Relaxed structures from a DFT study of Ga on Al's site at the threading edge (a-type) dislocation in AlN (P63mc)

They can include metastable forms and reference structures, such as a clean host or a free molecule. Learned potentials proposed many of the starting structures, and made any amorphous part.

The defect in the dipole's cell (Al339GaN340, charge -2), relaxed in r2SCAN:
680
Lattice="26.4386 0 -0.0002 1.6211 26.9622 -0.0001 0 0 9.9566" pbc="T T T"
Ga 20.132 21.683 0.044
N 8.998 9.065 1.827
N 22.24 16.19 1.82
N 23.631 18.947 1.83
N 22.159 0.146 1.899
N 18.886 0.2 1.902
N 25.459 0.244 1.898
N 2.346 0.418 1.898
N 15.548 0.404 1.9
N 5.664 0.596 1.9
N 12.233 0.596 1.901
N 8.95 0.681 1.902
N 20.547 2.823 1.897
N 23.779 2.824 1.897
N 0.611 2.924 1.899
N 17.298 2.917 1.901
N 3.927 3.095 1.9
N 13.989 3.107 1.903
N 7.285 3.308 1.904
N 10.634 3.321 1.906
N 18.994 5.529 1.897
N 22.171 5.479 1.895
N 25.356 5.511 1.896
N 2.142 5.631 1.901
N 15.787 5.66 1.904
N 5.435 5.847 1.909
N 12.499 5.887 1.912
N 8.978 6.256 1.937
N 20.659 8.194 1.887
N 23.721 8.175 1.886
N 17.621 8.306 1.888
N 26.778 8.256 1.887
N 3.344 8.44 1.885
N 14.64 8.498 1.886
N 6.228 8.729 1.863
N 11.774 8.778 1.862
N 22.204 10.879 1.875
N 25.193 10.915 1.876
N 19.226 10.977 1.878
N 1.704 11.091 1.881
N 16.296 11.18 1.883
N 4.608 11.348 1.878
N 13.392 11.405 1.876
N 7.499 11.612 1.864
N 10.493 11.631 1.864
N 20.741 13.623 1.863
N 23.698 13.565 1.859
N 26.621 13.739 1.872
N 17.843 13.873 1.878
N 3.083 13.998 1.879
N 14.922 14.071 1.878
N 6.005 14.222 1.876
N 8.997 14.309 1.875
N 11.992 14.254 1.875
N 25.125 16.356 1.853
N 19.392 16.566 1.875
N 1.561 16.654 1.875
N 16.454 16.749 1.873
N 4.495 16.863 1.879
N 13.502 16.909 1.878
N 7.486 16.976 1.88
N 10.503 16.99 1.88
N 21.078 19.221 1.883
N 26.398 19.299 1.859
N 18.075 19.413 1.862
N 2.9 19.498 1.876
N 5.92 19.624 1.883
N 15.08 19.561 1.878
N 8.979 19.678 1.885
N 12.042 19.656 1.884
N 24.084 21.77 1.901
N 27.404 22.035 1.893
N 4.184 22.207 1.89
N 16.819 22.162 1.889
N 7.366 22.312 1.891
N 10.526 22.341 1.891
N 13.672 22.289 1.891
N 22.129 24.411 1.903
N 25.499 24.51 1.897
N 2.404 24.713 1.894
N 18.709 24.681 1.89
N 5.693 24.88 1.895
N 15.411 24.86 1.896
N 8.94 24.978 1.896
N 12.166 24.972 1.896
N 19.988 21.987 2.003
Al 22.244 17.914 2.429
Al 19.523 18.418 2.445
Al 22.632 20.463 2.414
Al 25.844 21.031 2.448
Al 18.398 21.199 2.438
Al 20.332 23.689 2.447
Al 22.157 1.949 2.475
Al 18.909 2.001 2.476
Al 25.428 2.038 2.477
Al 2.299 2.205 2.478
Al 15.609 2.188 2.479
Al 5.635 2.394 2.479
Al 12.283 2.393 2.48
Al 8.962 2.49 2.48
Al 20.571 4.618 2.48
Al 23.766 4.619 2.48
Al 0.551 4.714 2.482
Al 17.366 4.712 2.482
Al 3.825 4.879 2.485
Al 14.104 4.892 2.486
Al 7.179 5.092 2.507
Al 10.745 5.11 2.503
Al 19.104 7.326 2.484
Al 22.183 7.274 2.482
Al 25.273 7.305 2.484
Al 1.908 7.421 2.487
Al 16.057 7.454 2.487
Al 4.914 7.612 2.49
Al 13.076 7.65 2.49
Al 7.755 7.918 2.494
Al 10.266 7.954 2.501
Al 20.688 9.989 2.48
Al 23.706 9.967 2.48
Al 26.716 10.049 2.483
Al 17.702 10.107 2.482
Al 3.237 10.237 2.484
Al 14.767 10.302 2.482
Al 6.141 10.507 2.48
Al 11.869 10.552 2.481
Al 9.002 10.763 2.479
Al 22.203 12.664 2.472
Al 25.197 12.697 2.476
Al 19.231 12.771 2.476
Al 1.701 12.886 2.479
Al 16.324 12.991 2.477
Al 4.608 13.139 2.481
Al 13.408 13.196 2.479
Al 7.521 13.364 2.484
Al 10.485 13.383 2.483
Al 23.711 15.329 2.462
Al 20.727 15.404 2.464
Al 26.633 15.526 2.473
Al 17.869 15.694 2.469
Al 3.084 15.795 2.478
Al 14.941 15.872 2.475
Al 6.017 15.999 2.482
Al 11.989 16.032 2.481
Al 9 16.08 2.483
Al 25.091 18.131 2.452
Al 1.481 18.454 2.472
Al 16.552 18.554 2.463
Al 4.439 18.65 2.478
Al 13.547 18.698 2.475
Al 7.463 18.758 2.48
Al 10.51 18.773 2.479
Al 2.624 21.269 2.467
Al 15.229 21.349 2.465
Al 5.803 21.406 2.474
Al 12.094 21.443 2.476
Al 8.956 21.464 2.476
Al 23.833 23.57 2.454
Al 27.218 23.81 2.465
Al 17.029 23.933 2.459
Al 4.084 23.989 2.471
Al 7.337 24.1 2.474
Al 10.554 24.13 2.475
Al 13.77 24.074 2.472
Al 22.132 26.234 2.466
Al 25.442 26.31 2.47
Al 18.794 26.446 2.465
Al 2.337 26.497 2.473
Al 15.48 26.644 2.474
Al 5.658 26.67 2.475
Al 8.943 26.774 2.476
Al 12.2 26.767 2.476
N 7.721 7.837 4.348
N 9.004 10.733 4.336
N 23.726 15.293 4.338
N 20.709 15.358 4.343
N 22.233 17.851 4.295
N 25.101 18.1 4.319
N 19.496 18.364 4.349
N 18.906 2.035 4.389
N 22.161 1.978 4.388
N 25.433 2.067 4.387
N 2.303 2.237 4.388
N 15.603 2.226 4.39
N 5.641 2.424 4.393
N 12.275 2.425 4.395
N 8.961 2.516 4.395
N 20.573 4.635 4.385
N 23.769 4.635 4.384
N 0.551 4.733 4.385
N 17.367 4.73 4.388
N 3.823 4.902 4.39
N 14.106 4.915 4.393
N 7.199 5.129 4.398
N 10.728 5.143 4.401
N 19.109 7.322 4.376
N 22.185 7.273 4.376
N 25.272 7.305 4.376
N 1.897 7.414 4.374
N 16.071 7.442 4.376
N 4.885 7.589 4.369
N 13.108 7.623 4.37
N 10.294 7.857 4.351
N 20.686 9.973 4.369
N 23.71 9.954 4.369
N 26.724 10.034 4.37
N 17.695 10.085 4.371
N 3.246 10.217 4.371
N 14.762 10.278 4.372
N 6.146 10.479 4.362
N 11.865 10.52 4.361
N 22.203 12.64 4.358
N 19.214 12.74 4.361
N 25.213 12.674 4.36
N 1.72 12.863 4.367
N 16.308 12.962 4.369
N 4.625 13.115 4.368
N 13.392 13.17 4.367
N 7.531 13.343 4.359
N 10.478 13.36 4.359
N 26.652 15.501 4.356
N 17.851 15.658 4.361
N 3.101 15.772 4.367
N 14.923 15.845 4.367
N 6.028 15.982 4.367
N 11.977 16.013 4.367
N 8.999 16.066 4.367
N 1.485 18.431 4.363
N 16.534 18.528 4.361
N 4.442 18.639 4.371
N 13.535 18.685 4.371
N 7.463 18.752 4.373
N 10.504 18.766 4.373
N 22.667 20.533 4.355
N 25.848 21.038 4.375
N 18.33 21.177 4.356
N 2.623 21.275 4.38
N 15.213 21.348 4.371
N 5.801 21.413 4.38
N 12.088 21.447 4.379
N 8.953 21.47 4.38
N 23.839 23.609 4.383
N 20.346 23.801 4.379
N 27.221 23.839 4.381
N 4.087 24.013 4.383
N 17.017 23.97 4.382
N 7.338 24.119 4.384
N 10.551 24.146 4.384
N 13.763 24.094 4.384
N 22.133 26.281 4.392
N 25.449 26.345 4.387
N 2.343 26.531 4.385
N 18.788 26.504 4.384
N 5.663 26.7 4.388
N 15.471 26.681 4.389
N 8.944 26.798 4.389
N 12.195 26.792 4.389
Al 5.424 5.855 4.946
Al 12.519 5.891 4.945
Al 8.992 6.31 4.867
Al 9 9.007 4.949
Al 19.392 16.554 4.949
Al 23.574 18.918 4.909
Al 24.042 21.767 4.925
Al 18.879 0.218 4.962
Al 22.152 0.161 4.961
Al 25.454 0.264 4.962
Al 2.344 0.443 4.964
Al 15.553 0.424 4.967
Al 5.666 0.617 4.964
Al 12.24 0.611 4.965
Al 8.955 0.695 4.964
Al 20.545 2.835 4.965
Al 23.777 2.839 4.964
Al 0.608 2.945 4.964
Al 17.299 2.932 4.965
Al 3.925 3.119 4.963
Al 13.994 3.125 4.965
Al 7.288 3.333 4.958
Al 10.639 3.34 4.958
Al 18.999 5.535 4.965
Al 22.17 5.486 4.966
Al 25.351 5.521 4.965
Al 2.131 5.642 4.962
Al 15.801 5.666 4.961
Al 20.659 8.192 4.968
Al 23.719 8.175 4.969
Al 17.625 8.299 4.969
Al 26.774 8.253 4.97
Al 3.338 8.428 4.971
Al 14.65 8.482 4.97
Al 6.231 8.697 4.962
Al 11.772 8.741 4.963
Al 22.201 10.874 4.968
Al 25.197 10.908 4.97
Al 19.219 10.967 4.968
Al 1.712 11.079 4.97
Al 16.29 11.166 4.967
Al 4.62 11.329 4.969
Al 13.385 11.384 4.969
Al 7.513 11.585 4.968
Al 10.487 11.604 4.968
Al 20.73 13.613 4.964
Al 23.7 13.556 4.965
Al 26.629 13.729 4.966
Al 17.835 13.863 4.961
Al 3.096 13.981 4.968
Al 14.915 14.056 4.967
Al 6.019 14.205 4.97
Al 11.985 14.238 4.97
Al 9 14.296 4.969
Al 22.232 16.181 4.958
Al 25.117 16.351 4.956
Al 1.561 16.639 4.964
Al 16.457 16.739 4.963
Al 4.499 16.85 4.97
Al 13.503 16.897 4.969
Al 7.49 16.968 4.971
Al 10.504 16.982 4.971
Al 21.091 19.139 4.975
Al 26.353 19.276 4.964
Al 18.098 19.399 4.966
Al 2.877 19.487 4.97
Al 5.912 19.621 4.971
Al 15.097 19.553 4.967
Al 8.98 19.677 4.971
Al 12.05 19.652 4.97
Al 27.375 22.041 4.953
Al 19.832 22.11 4.981
Al 4.172 22.217 4.965
Al 16.831 22.166 4.965
Al 7.365 22.321 4.968
Al 10.533 22.346 4.968
Al 13.69 22.29 4.967
Al 22.109 24.434 4.964
Al 25.48 24.525 4.957
Al 2.392 24.733 4.962
Al 18.712 24.714 4.983
Al 5.69 24.899 4.965
Al 15.425 24.872 4.965
Al 8.944 24.991 4.966
Al 12.176 24.982 4.966
N 6.228 8.729 6.841
N 11.774 8.778 6.84
N 8.998 9.065 6.806
N 7.499 11.612 6.843
N 10.493 11.631 6.842
N 20.741 13.626 6.841
N 23.697 13.568 6.84
N 26.621 13.739 6.849
N 22.238 16.202 6.814
N 25.126 16.357 6.829
N 19.39 16.564 6.84
N 23.633 18.923 6.758
N 21.056 19.227 6.838
N 26.395 19.299 6.845
N 18.069 19.405 6.835
N 24.115 21.78 6.832
N 19.91 22.012 6.761
N 16.808 22.165 6.847
N 22.157 0.142 6.878
N 18.884 0.197 6.88
N 25.459 0.244 6.875
N 2.346 0.418 6.875
N 15.549 0.403 6.88
N 5.664 0.596 6.878
N 12.233 0.596 6.879
N 8.95 0.681 6.88
N 20.546 2.822 6.876
N 23.778 2.822 6.876
N 0.611 2.924 6.877
N 17.298 2.916 6.88
N 3.927 3.095 6.879
N 13.989 3.107 6.882
N 7.285 3.308 6.882
N 10.634 3.321 6.884
N 18.994 5.529 6.876
N 22.171 5.478 6.873
N 25.356 5.511 6.874
N 2.142 5.631 6.879
N 15.787 5.66 6.882
N 5.435 5.847 6.887
N 12.499 5.887 6.891
N 8.978 6.256 6.915
N 20.659 8.195 6.865
N 23.721 8.175 6.865
N 17.621 8.306 6.866
N 26.777 8.256 6.866
N 3.344 8.44 6.863
N 14.64 8.498 6.864
N 22.204 10.88 6.854
N 25.192 10.916 6.855
N 19.227 10.978 6.856
N 1.704 11.091 6.859
N 16.296 11.181 6.86
N 4.608 11.348 6.856
N 13.392 11.405 6.855
N 17.843 13.874 6.854
N 3.083 13.998 6.857
N 14.922 14.071 6.856
N 6.005 14.222 6.854
N 8.997 14.309 6.853
N 11.992 14.254 6.854
N 1.561 16.654 6.853
N 16.452 16.749 6.85
N 4.495 16.863 6.857
N 13.502 16.909 6.856
N 7.486 16.976 6.858
N 10.503 16.99 6.858
N 2.899 19.498 6.855
N 5.92 19.624 6.861
N 15.079 19.561 6.856
N 8.979 19.678 6.863
N 12.041 19.656 6.861
N 27.41 22.037 6.856
N 4.186 22.208 6.865
N 7.367 22.312 6.868
N 10.526 22.341 6.868
N 13.672 22.288 6.864
N 22.132 24.396 6.883
N 25.503 24.51 6.873
N 2.405 24.713 6.87
N 18.701 24.681 6.884
N 5.693 24.881 6.872
N 15.407 24.861 6.872
N 8.94 24.978 6.874
N 12.165 24.972 6.874
Al 23.711 15.335 7.446
Al 20.722 15.407 7.447
Al 22.232 17.936 7.429
Al 25.086 18.129 7.44
Al 22.808 20.465 7.44
Al 25.872 21.041 7.433
Al 18.377 21.191 7.443
Al 2.629 21.271 7.442
Al 23.849 23.565 7.44
Al 27.223 23.81 7.443
Al 17.017 23.929 7.449
Al 4.085 23.989 7.448
Al 25.443 26.31 7.448
Al 22.155 1.946 7.455
Al 18.909 1.998 7.456
Al 25.428 2.038 7.455
Al 2.299 2.206 7.457
Al 15.61 2.187 7.46
Al 5.635 2.394 7.458
Al 12.283 2.393 7.459
Al 8.962 2.49 7.458
Al 20.57 4.617 7.459
Al 23.766 4.618 7.458
Al 0.551 4.714 7.46
Al 17.366 4.711 7.46
Al 3.825 4.879 7.463
Al 14.105 4.892 7.465
Al 7.18 5.092 7.485
Al 10.745 5.11 7.482
Al 19.104 7.325 7.462
Al 22.183 7.273 7.461
Al 25.273 7.305 7.462
Al 1.908 7.421 7.466
Al 16.058 7.453 7.465
Al 4.914 7.612 7.468
Al 13.076 7.65 7.468
Al 7.755 7.919 7.472
Al 10.266 7.954 7.479
Al 20.688 9.989 7.459
Al 23.706 9.967 7.459
Al 26.715 10.05 7.462
Al 17.702 10.107 7.461
Al 3.237 10.237 7.462
Al 14.767 10.302 7.46
Al 6.141 10.507 7.458
Al 11.869 10.552 7.459
Al 9.002 10.763 7.458
Al 22.203 12.665 7.452
Al 25.196 12.7 7.455
Al 19.231 12.773 7.455
Al 1.7 12.886 7.458
Al 16.324 12.991 7.455
Al 4.608 13.139 7.459
Al 13.408 13.196 7.458
Al 7.521 13.364 7.462
Al 10.485 13.383 7.462
Al 26.632 15.526 7.451
Al 17.868 15.693 7.45
Al 3.084 15.795 7.457
Al 14.94 15.871 7.456
Al 6.017 15.999 7.461
Al 11.988 16.032 7.46
Al 9 16.08 7.461
Al 19.504 18.408 7.456
Al 1.482 18.453 7.453
Al 16.546 18.552 7.454
Al 4.439 18.65 7.457
Al 13.545 18.698 7.456
Al 7.463 18.758 7.458
Al 10.51 18.773 7.458
Al 15.226 21.35 7.454
Al 5.804 21.406 7.451
Al 12.094 21.443 7.453
Al 8.957 21.464 7.454
Al 20.336 23.642 7.465
Al 7.337 24.1 7.452
Al 10.554 24.129 7.453
Al 13.768 24.073 7.451
Al 22.128 26.224 7.452
Al 18.795 26.442 7.467
Al 2.338 26.497 7.451
Al 15.479 26.644 7.454
Al 5.658 26.67 7.452
Al 8.943 26.774 7.454
Al 12.2 26.767 7.454
N 4.885 7.59 9.347
N 13.108 7.621 9.348
N 7.721 7.837 9.327
N 10.294 7.857 9.329
N 20.686 9.973 9.347
N 23.709 9.956 9.347
N 26.722 10.036 9.348
N 17.695 10.084 9.349
N 3.245 10.217 9.349
N 14.761 10.275 9.35
N 6.146 10.479 9.34
N 11.864 10.519 9.339
N 9.004 10.732 9.315
N 22.202 12.643 9.336
N 19.215 12.739 9.34
N 25.207 12.681 9.339
N 1.719 12.862 9.345
N 16.305 12.956 9.347
N 4.625 13.115 9.346
N 13.39 13.168 9.346
N 7.53 13.342 9.337
N 10.477 13.36 9.337
N 23.71 15.316 9.319
N 20.702 15.364 9.322
N 26.651 15.498 9.335
N 17.841 15.642 9.341
N 3.101 15.771 9.346
N 14.916 15.84 9.346
N 6.027 15.981 9.346
N 11.974 16.012 9.345
N 8.998 16.066 9.345
N 22.172 17.93 9.287
N 25.096 18.093 9.309
N 19.438 18.315 9.331
N 1.49 18.43 9.34
N 16.502 18.514 9.344
N 4.444 18.638 9.349
N 13.523 18.684 9.349
N 22.991 20.531 9.279
N 18.19 21.159 9.308
N 18.905 2.026 9.368
N 22.161 1.975 9.366
N 25.435 2.069 9.365
N 2.304 2.239 9.366
N 15.607 2.215 9.37
N 5.641 2.425 9.372
N 12.275 2.425 9.374
N 8.961 2.517 9.373
N 20.572 4.632 9.363
N 23.768 4.635 9.362
N 0.551 4.734 9.364
N 17.368 4.727 9.366
N 3.823 4.903 9.368
N 14.108 4.912 9.371
N 7.199 5.129 9.376
N 10.729 5.142 9.379
N 19.109 7.321 9.355
N 22.185 7.273 9.354
N 25.271 7.306 9.354
N 1.896 7.415 9.353
N 16.071 7.441 9.354
N 7.462 18.752 9.351
N 10.5 18.766 9.351
N 25.936 21.062 9.356
N 2.647 21.279 9.357
N 5.807 21.414 9.358
N 12.074 21.448 9.357
N 15.172 21.354 9.357
N 8.951 21.47 9.358
N 23.875 23.609 9.367
N 20.373 23.73 9.365
N 27.238 23.847 9.361
N 4.092 24.016 9.362
N 17.001 23.967 9.363
N 7.338 24.12 9.362
N 10.549 24.147 9.362
N 13.756 24.098 9.363
N 22.137 26.269 9.371
N 25.455 26.35 9.364
N 2.347 26.536 9.363
N 18.795 26.469 9.375
N 5.664 26.702 9.366
N 15.469 26.68 9.368
N 8.944 26.799 9.367
N 12.193 26.794 9.367
Al 8.992 6.311 9.845
Al 18.879 0.2 9.939
Al 22.152 0.155 9.938
Al 25.456 0.267 9.94
Al 2.346 0.446 9.943
Al 15.561 0.404 9.944
Al 5.667 0.619 9.943
Al 12.24 0.61 9.943
Al 8.955 0.697 9.942
Al 20.543 2.83 9.943
Al 23.776 2.838 9.942
Al 0.609 2.946 9.942
Al 17.3 2.927 9.943
Al 3.925 3.12 9.942
Al 13.997 3.119 9.942
Al 7.288 3.334 9.936
Al 10.639 3.339 9.937
Al 18.999 5.533 9.943
Al 22.17 5.485 9.944
Al 25.351 5.521 9.943
Al 2.131 5.643 9.94
Al 15.801 5.664 9.94
Al 5.425 5.856 9.924
Al 12.52 5.889 9.923
Al 20.659 8.192 9.947
Al 23.719 8.176 9.947
Al 17.625 8.298 9.947
Al 26.773 8.254 9.948
Al 3.338 8.428 9.949
Al 14.65 8.48 9.948
Al 6.231 8.697 9.94
Al 11.772 8.74 9.941
Al 9 9.007 9.927
Al 22.201 10.877 9.946
Al 25.194 10.912 9.947
Al 19.22 10.967 9.946
Al 1.712 11.078 9.948
Al 16.289 11.163 9.946
Al 4.619 11.328 9.947
Al 13.384 11.383 9.947
Al 7.513 11.585 9.946
Al 10.486 11.604 9.946
Al 20.73 13.62 9.942
Al 23.692 13.571 9.941
Al 26.628 13.728 9.945
Al 17.832 13.856 9.94
Al 3.095 13.981 9.946
Al 14.914 14.053 9.945
Al 6.018 14.205 9.948
Al 11.984 14.237 9.948
Al 9 14.295 9.948
Al 22.21 16.233 9.918
Al 25.117 16.351 9.936
Al 1.56 16.639 9.942
Al 19.378 16.553 9.931
Al 16.452 16.734 9.94
Al 4.499 16.849 9.948
Al 13.5 16.898 9.946
Al 7.489 16.967 9.95
Al 10.503 16.982 9.949
Al 23.566 18.923 9.922
Al 26.356 19.283 9.933
Al 18.075 19.407 9.923
Al 20.989 19.352 9.903
Al 2.881 19.488 9.947
Al 5.913 19.621 9.949
Al 15.085 19.558 9.942
Al 8.979 19.677 9.949
Al 12.044 19.654 9.948
Al 24.152 21.771 9.931
Al 27.417 22.052 9.943
Al 4.183 22.22 9.945
Al 16.814 22.163 9.943
Al 7.366 22.322 9.947
Al 10.527 22.348 9.947
Al 13.672 22.295 9.947
Al 22.101 24.4 9.931
Al 25.492 24.533 9.935
Al 18.752 24.622 9.939
Al 2.4 24.74 9.941
Al 5.692 24.901 9.944
Al 15.425 24.87 9.943
Al 8.943 24.993 9.944
Al 12.173 24.985 9.944
